Relaxed structures from a DFT study of Mo((CH3)3CN)(N(CH3)2)2 adsorbed on Si-terminated hexagonal MoSi2(10-11)

They can include metastable forms and reference structures, such as a clean host or a free molecule. Learned potentials proposed many of the starting structures, and made any amorphous part.

A slab (C8H21Mo31N3Si70, net moment 0.9 μB), relaxed in rev-vdW-DF2 with the first 45 atoms held:
133
Lattice="13.8718 0 0 -5.2924 12.8226 0 0 0 25" pbc="T T F"
Si 7.802 1.327 6.018
Si 2.546 1.763 6
Si 3.97 3.891 6.018
Si -1.287 4.328 6
Si 0.137 6.456 6.018
Si 8.752 6.892 6
Si -3.696 9.02 6.018
Si 4.919 9.457 6
Si 6.343 11.585 6.018
Si 1.086 12.021 6
Si 11.927 1.24 6.596
Si 8.094 3.804 6.596
Si 4.261 6.369 6.596
Si 0.429 8.933 6.596
Si -3.404 11.498 6.596
Si 5.538 2.025 7.139
Mo 0.258 2.458 7.148
Si 1.705 4.59 7.139
Mo 10.297 5.023 7.148
Si -2.128 7.154 7.139
Mo 6.464 7.587 7.148
Si 7.911 9.719 7.139
Mo 2.631 10.152 7.148
Si 4.079 12.283 7.139
Mo -1.202 12.716 7.148
Mo 9.633 1.958 7.717
Mo 5.8 4.523 7.717
Mo 1.968 7.087 7.717
Mo -1.865 9.652 7.717
Mo 8.174 12.216 7.717
Mo 7.054 0.176 8.287
Si 1.803 0.589 8.296
Mo 3.221 2.74 8.287
Si 11.842 3.153 8.296
Mo -0.612 5.305 8.287
Si 8.009 5.718 8.296
Mo 9.427 7.869 8.287
Si 4.176 8.282 8.296
Mo 5.594 10.434 8.287
Si 0.343 10.847 8.296
Si 11.172 0.112 8.839
Si 7.34 2.676 8.839
Si 3.507 5.241 8.839
Si -0.326 7.805 8.839
Si -4.159 10.37 8.839
Si 4.705 0.891 9.411
Si 13.307 1.323 9.38
Si 0.838 3.457 9.421
Si 9.473 3.885 9.37
Si 10.883 6 9.422
Si 5.646 6.451 9.379
Si 7.053 8.562 9.418
Si 1.812 9.017 9.387
Si 3.253 11.133 9.418
Si -2.02 11.581 9.39
Si 8.804 0.787 10.076
Si 4.968 3.364 10.07
Si 1.144 5.918 10.059
Si -2.699 8.466 10.083
Si 7.357 11.037 10.063
Si 2.441 1.597 10.474
Mo 11.012 1.955 10.485
Mo 7.176 4.523 10.477
Mo 3.354 7.089 10.483
Si 0.988 11.851 10.494
Si -1.443 4.118 10.572
Si 8.626 6.676 10.582
Si 4.78 9.249 10.574
Mo -0.477 9.65 10.568
Mo -4.292 12.215 10.582
Mo -1.118 6.594 11.138
Mo 8.901 9.159 11.131
Mo 6.538 1.5 11.172
Mo 2.699 4.069 11.182
Mo 5.075 11.74 11.165
Mo 0.077 2.248 11.611
Mo 10.094 4.765 11.595
Mo 6.286 7.344 11.611
Mo 2.459 9.92 11.627
Mo -1.344 12.526 11.605
Si 8.741 2.685 11.836
Si 4.908 5.266 11.837
Si 1.112 7.78 11.816
Si 12.565 0.159 11.863
Si -2.715 10.41 11.875
Si 4.245 2.187 12.225
Si 0.357 4.714 12.208
Si 6.562 9.803 12.219
Si 2.792 12.423 12.238
Si 10.391 7.171 12.303
Si 1.874 0.815 12.681
Si -1.404 8.521 12.723
Si 0.398 10.989 12.678
Si 8.663 11.083 12.723
Si 11.699 2.968 12.827
Si 7.879 5.508 12.787
Si 4.065 8.071 12.819
Si 10.265 0.986 12.853
Si 6.429 3.567 12.856
Si 2.604 6.133 12.857
Mo 10.182 8.908 14.064
N 9.088 10.855 14.508
H -1.59 6.484 14.621
N -1.505 8.613 14.56
H -3.001 11.997 14.717
H 7.232 9.847 14.85
H -1.149 10.678 14.909
H 9.317 5.196 15.186
H -0.073 7.199 15.246
C -1.17 7.316 15.202
N 9.515 7.879 15.325
C 7.856 10.623 15.313
C -3.927 11.792 15.268
H 7.14 6.644 15.361
C -0.936 9.707 15.371
H 7.273 11.557 15.389
H -4.457 12.745 15.45
H 0.159 9.589 15.465
C 9.59 5.588 16.176
H -1.582 7.299 16.221
H -3.676 11.338 16.242
H 10.685 5.568 16.261
C 7.499 6.989 16.341
H 8.147 10.287 16.32
C 9.039 7.01 16.38
H -1.384 9.676 16.379
H 7.088 7.99 16.529
H 9.17 4.918 16.941
H 7.119 6.306 17.115
C 9.522 7.579 17.728
H 10.62 7.609 17.771
H 9.139 8.598 17.879
H 9.16 6.945 18.551

A slab (C8H21Mo31N3Si70), relaxed in rev-vdW-DF2 with the first 45 atoms held:
133
Lattice="13.8718 0 0 -5.2924 12.8226 0 0 0 25" pbc="T T F"
Si 7.802 1.327 6.018
Si 2.546 1.763 6
Si 3.97 3.891 6.018
Si -1.287 4.328 6
Si 0.137 6.456 6.018
Si 8.752 6.892 6
Si -3.696 9.02 6.018
Si 4.919 9.457 6
Si 6.343 11.585 6.018
Si 1.086 12.021 6
Si 11.927 1.24 6.596
Si 8.094 3.804 6.596
Si 4.261 6.369 6.596
Si 0.429 8.933 6.596
Si -3.404 11.498 6.596
Si 5.538 2.025 7.139
Mo 0.258 2.458 7.148
Si 1.705 4.59 7.139
Mo 10.297 5.023 7.148
Si -2.128 7.154 7.139
Mo 6.464 7.587 7.148
Si 7.911 9.719 7.139
Mo 2.631 10.152 7.148
Si 4.079 12.283 7.139
Mo -1.202 12.716 7.148
Mo 9.633 1.958 7.717
Mo 5.8 4.523 7.717
Mo 1.968 7.087 7.717
Mo -1.865 9.652 7.717
Mo 8.174 12.216 7.717
Mo 7.054 0.176 8.287
Si 1.803 0.589 8.296
Mo 3.221 2.74 8.287
Si 11.842 3.153 8.296
Mo -0.612 5.305 8.287
Si 8.009 5.718 8.296
Mo 9.427 7.869 8.287
Si 4.176 8.282 8.296
Mo 5.594 10.434 8.287
Si 0.343 10.847 8.296
Si 11.172 0.112 8.839
Si 7.34 2.676 8.839
Si 3.507 5.241 8.839
Si -0.326 7.805 8.839
Si -4.159 10.37 8.839
Si 4.673 0.858 9.414
Si 13.303 1.324 9.386
Si 0.878 3.436 9.423
Si 9.477 3.887 9.394
Si 10.913 6.017 9.412
Si 5.641 6.46 9.374
Si 7.043 8.589 9.421
Si 1.808 9.014 9.372
Si 3.216 11.131 9.427
Si -2.019 11.576 9.378
Si 4.996 3.334 10.05
Si 8.791 0.767 10.087
Si 1.144 5.912 10.077
Si -2.696 8.489 10.067
Si 7.348 11.048 10.059
Si -1.39 4.152 10.51
Si 8.647 6.723 10.478
Mo 3.351 7.082 10.484
Mo -0.491 9.652 10.478
Mo -4.311 12.217 10.48
Si 2.4 1.556 10.576
Mo 11.014 1.954 10.565
Mo 7.203 4.527 10.593
Si 4.759 9.254 10.576
Si 0.97 11.799 10.592
Mo 6.518 1.445 11.115
Mo 5.087 11.731 11.146
Mo 2.736 4.046 11.181
Mo -1.12 6.627 11.171
Mo 8.904 9.197 11.181
Mo 0.082 2.227 11.624
Mo 10.159 4.845 11.599
Mo 6.283 7.382 11.615
Mo 2.426 9.892 11.598
Mo -1.388 12.466 11.611
Si 12.613 0.09 11.798
Si 4.905 5.293 11.78
Si 1.074 7.814 11.833
Si -2.76 10.387 11.831
Si 8.782 2.739 11.898
Si 4.209 2.098 12.181
Si 0.409 4.713 12.242
Si 10.46 7.322 12.222
Si 6.561 9.848 12.211
Si 2.711 12.309 12.364
Si 6.501 3.303 12.729
Si 11.848 3.257 12.698
Si 8.106 5.975 12.712
Si 1.685 0.385 12.819
Si 10.107 0.821 12.752
Si 4.041 8.106 12.831
Si 0.208 10.636 12.8
Si 2.607 6.129 12.852
Si -1.234 8.691 12.854
Si 8.813 11.261 12.851
Mo 7.91 1.303 14.026
N 9.827 1.099 14.456
N 6.536 3.182 14.542
H 12.551 1.157 14.729
H 4.571 2.385 14.827
H 8.448 4.062 14.844
H 2.462 11.144 14.841
H 6.107 11.736 14.822
H 4.667 4.173 14.858
C 5.178 3.24 15.153
C 7.454 4.048 15.315
H 7.069 5.082 15.373
N 7.088 0.232 15.493
C 11.969 1.481 15.605
H 11.834 2.573 15.553
C 10.614 0.765 15.671
H 0.88 11.152 15.669
H 4.6 11.525 15.747
C 1.89 11.607 15.653
C 5.553 12.069 15.713
H 5.255 3.222 16.248
H 7.548 3.659 16.344
H 5.267 0.564 16.542
H 12.557 1.248 16.506
C 6.352 0.757 16.641
H 2.373 11.356 16.618
H 6.144 11.804 16.604
H 6.516 1.829 16.772
C 9.875 1.233 16.929
H 9.659 2.311 16.87
H 8.934 0.69 17.065
H 6.686 0.259 17.57
H 10.505 1.061 17.814

A slab (C8H21Mo31N3Si70), relaxed in rev-vdW-DF2 with the first 45 atoms held:
133
Lattice="13.8718 0 0 -5.2924 12.8226 0 0 0 25" pbc="T T F"
Si 7.802 1.327 6.018
Si 2.546 1.763 6
Si 3.97 3.891 6.018
Si -1.287 4.328 6
Si 0.137 6.456 6.018
Si 8.752 6.892 6
Si -3.696 9.02 6.018
Si 4.919 9.457 6
Si 6.343 11.585 6.018
Si 1.086 12.021 6
Si 11.927 1.24 6.596
Si 8.094 3.804 6.596
Si 4.261 6.369 6.596
Si 0.429 8.933 6.596
Si -3.404 11.498 6.596
Si 5.538 2.025 7.139
Mo 0.258 2.458 7.148
Si 1.705 4.59 7.139
Mo 10.297 5.023 7.148
Si -2.128 7.154 7.139
Mo 6.464 7.587 7.148
Si 7.911 9.719 7.139
Mo 2.631 10.152 7.148
Si 4.079 12.283 7.139
Mo -1.202 12.716 7.148
Mo 9.633 1.958 7.717
Mo 5.8 4.523 7.717
Mo 1.968 7.087 7.717
Mo -1.865 9.652 7.717
Mo 8.174 12.216 7.717
Mo 7.054 0.176 8.287
Si 1.803 0.589 8.296
Mo 3.221 2.74 8.287
Si 11.842 3.153 8.296
Mo -0.612 5.305 8.287
Si 8.009 5.718 8.296
Mo 9.427 7.869 8.287
Si 4.176 8.282 8.296
Mo 5.594 10.434 8.287
Si 0.343 10.847 8.296
Si 11.172 0.112 8.839
Si 7.34 2.676 8.839
Si 3.507 5.241 8.839
Si -0.326 7.805 8.839
Si -4.159 10.37 8.839
Si 4.71 0.89 9.407
Si 13.305 1.323 9.38
Si 0.846 3.446 9.424
Si 9.473 3.875 9.382
Si 10.891 5.979 9.421
Si 5.642 6.449 9.379
Si 7.029 8.565 9.415
Si 1.807 9.021 9.392
Si 3.239 11.127 9.433
Si -2.012 11.598 9.369
Si 8.801 0.778 10.095
Si 4.973 3.355 10.071
Si 1.134 5.908 10.071
Si -2.698 8.422 10.053
Si 7.348 11.034 10.084
Si 2.433 1.575 10.49
Mo 11.017 1.956 10.484
Mo 7.176 4.518 10.484
Mo 3.344 7.087 10.484
Mo -0.508 9.659 10.534
Mo -4.3 12.229 10.547
Si -1.424 4.11 10.596
Si 8.606 6.638 10.57
Si 4.773 9.252 10.619
Si 0.961 11.822 10.567
Mo 2.71 4.055 11.149
Mo 8.866 9.109 11.06
Mo 6.537 1.493 11.172
Mo -1.138 6.595 11.183
Mo 5.096 11.749 11.206
Mo 0.106 2.204 11.625
Mo 10.116 4.768 11.613
Mo 6.277 7.346 11.613
Mo -1.356 12.512 11.61
Mo 2.417 9.917 11.652
Si -2.786 10.389 11.686
Si 12.594 0.124 11.84
Si 4.898 5.268 11.846
Si 1.098 7.783 11.804
Si 8.744 2.689 11.85
Si 4.187 2.147 12.212
Si 0.389 4.681 12.234
Si 10.379 7.221 12.239
Si 6.629 9.809 12.267
Si 2.744 12.39 12.253
Si -1.414 8.595 12.745
Si 1.903 0.669 12.811
Si 10.288 0.989 12.842
Si 11.726 2.947 12.838
Si 6.419 3.557 12.841
Si 7.87 5.511 12.827
Si 2.59 6.099 12.835
Si 4.052 8.047 12.836
Si 0.118 10.783 12.843
Si 8.9 10.939 12.801
N -0.898 9.68 14.093
Mo -2.761 10.933 14.102
H 9.283 8.53 14.531
N 1.921 0.193 14.638
H 1.116 7.819 14.647
H 1.796 9.45 14.839
H 8.394 12.775 14.849
H 3.982 0.676 14.86
C 0.639 0.499 15.325
C 3.021 0.893 15.346
H 0.429 1.58 15.252
H 2.853 1.986 15.337
C 1.105 8.719 15.28
H -1.176 7.281 15.422
C -0.31 9.275 15.435
C 9.194 9.022 15.508
H 8.152 9.377 15.628
N -3.746 10.143 15.617
H 0.432 11.279 15.854
C -1.181 8.181 16.059
H -2.217 8.509 16.185
H 9.385 8.276 16.302
H 1.486 8.434 16.273
C -0.239 10.532 16.309
H 0.696 0.22 16.386
H 3.058 0.558 16.395
H -1.227 10.993 16.444
H -0.774 7.899 17.042
C -3.759 10.646 16.986
H -3.136 11.541 17.097
H 0.155 10.279 17.305
H 9.082 10.889 17.305
H -3.373 9.875 17.68

A slab (C8H21Mo31N3Si70), relaxed in rev-vdW-DF2 with the first 45 atoms held:
133
Lattice="13.8718 0 0 -5.2924 12.8226 0 0 0 25" pbc="T T F"
Si 7.802 1.327 6.018
Si 2.546 1.763 6
Si 3.97 3.891 6.018
Si -1.287 4.328 6
Si 0.137 6.456 6.018
Si 8.752 6.892 6
Si -3.696 9.02 6.018
Si 4.919 9.457 6
Si 6.343 11.585 6.018
Si 1.086 12.021 6
Si 11.927 1.24 6.596
Si 8.094 3.804 6.596
Si 4.261 6.369 6.596
Si 0.429 8.933 6.596
Si -3.404 11.498 6.596
Si 5.538 2.025 7.139
Mo 0.258 2.458 7.148
Si 1.705 4.59 7.139
Mo 10.297 5.023 7.148
Si -2.128 7.154 7.139
Mo 6.464 7.587 7.148
Si 7.911 9.719 7.139
Mo 2.631 10.152 7.148
Si 4.079 12.283 7.139
Mo -1.202 12.716 7.148
Mo 9.633 1.958 7.717
Mo 5.8 4.523 7.717
Mo 1.968 7.087 7.717
Mo -1.865 9.652 7.717
Mo 8.174 12.216 7.717
Mo 7.054 0.176 8.287
Si 1.803 0.589 8.296
Mo 3.221 2.74 8.287
Si 11.842 3.153 8.296
Mo -0.612 5.305 8.287
Si 8.009 5.718 8.296
Mo 9.427 7.869 8.287
Si 4.176 8.282 8.296
Mo 5.594 10.434 8.287
Si 0.343 10.847 8.296
Si 11.172 0.112 8.839
Si 7.34 2.676 8.839
Si 3.507 5.241 8.839
Si -0.326 7.805 8.839
Si -4.159 10.37 8.839
Si 4.679 0.877 9.433
Si 13.306 1.317 9.373
Si 0.853 3.423 9.427
Si 9.471 3.889 9.378
Si 10.881 6.004 9.426
Si 5.645 6.448 9.378
Si 7.071 8.565 9.422
Si 1.822 9.039 9.365
Si 3.237 11.155 9.408
Si -2.024 11.581 9.391
Si 8.798 0.791 10.079
Si 4.956 3.349 10.09
Si 1.141 5.881 10.066
Si -2.699 8.467 10.08
Si 7.341 11.039 10.082
Mo 11.007 1.954 10.484
Mo 7.171 4.529 10.486
Mo 3.338 7.097 10.502
Si 4.798 9.261 10.52
Mo -0.466 9.649 10.524
Mo -4.324 12.215 10.481
Si 2.407 1.55 10.607
Si -1.447 4.094 10.561
Si 8.6 6.678 10.593
Si 0.961 11.824 10.558
Mo -1.151 6.572 11.139
Mo 6.54 1.495 11.161
Mo 2.69 4.064 11.212
Mo 8.903 9.17 11.184
Mo 5.071 11.743 11.16
Mo 0.067 2.198 11.609
Mo 10.105 4.779 11.618
Mo 6.244 7.354 11.625
Mo 2.494 9.937 11.614
Mo -1.371 12.457 11.64
Si 1.06 7.839 11.663
Si 12.563 0.119 11.844
Si 8.727 2.704 11.839
Si 4.935 5.228 11.871
Si -2.751 10.372 11.866
Si 0.299 4.635 12.208
Si 6.575 9.824 12.233
Si 2.744 12.404 12.223
Si 4.219 2.107 12.252
Si 10.388 7.231 12.267
Si -1.311 8.555 12.748
Si 1.653 0.38 12.836
Si 10.252 0.98 12.838
Si 11.7 2.941 12.828
Si 7.858 5.493 12.836
Si 2.486 6.039 12.756
Si 4.122 8.363 12.817
Si 8.791 11.234 12.835
Si 6.421 3.536 12.855
Si 0.331 10.633 12.854
Mo 1.754 7.949 14.092
N -0.188 9.19 14.054
N 3.894 8.357 14.663
H 3.553 10.45 14.696
H 0.151 5.423 14.787
H -2.722 10.265 14.776
H -1.499 11.556 14.844
H 4.516 6.347 14.981
H 5.793 7.574 15.197
H 5.187 9.952 15.234
C 4.112 9.692 15.261
C -1.848 10.635 15.332
C 4.726 7.352 15.368
C -0.745 9.575 15.425
H -2.19 7.952 15.495
H 1.531 4.684 15.657
C 0.799 5.513 15.67
N 1.488 6.805 15.68
H 0.788 11.085 15.752
C -1.349 8.339 16.095
H -0.612 7.539 16.211
C 0.414 10.166 16.233
H 1.253 9.46 16.32
H 3.781 9.697 16.314
H 4.532 7.375 16.45
H -2.181 10.887 16.351
H 0.173 5.396 16.574
C 2.001 7.063 17.021
H 2.575 7.995 17.065
H -1.742 8.607 17.088
H 0.084 10.422 17.251
H 2.645 6.232 17.363
H 1.162 7.146 17.739
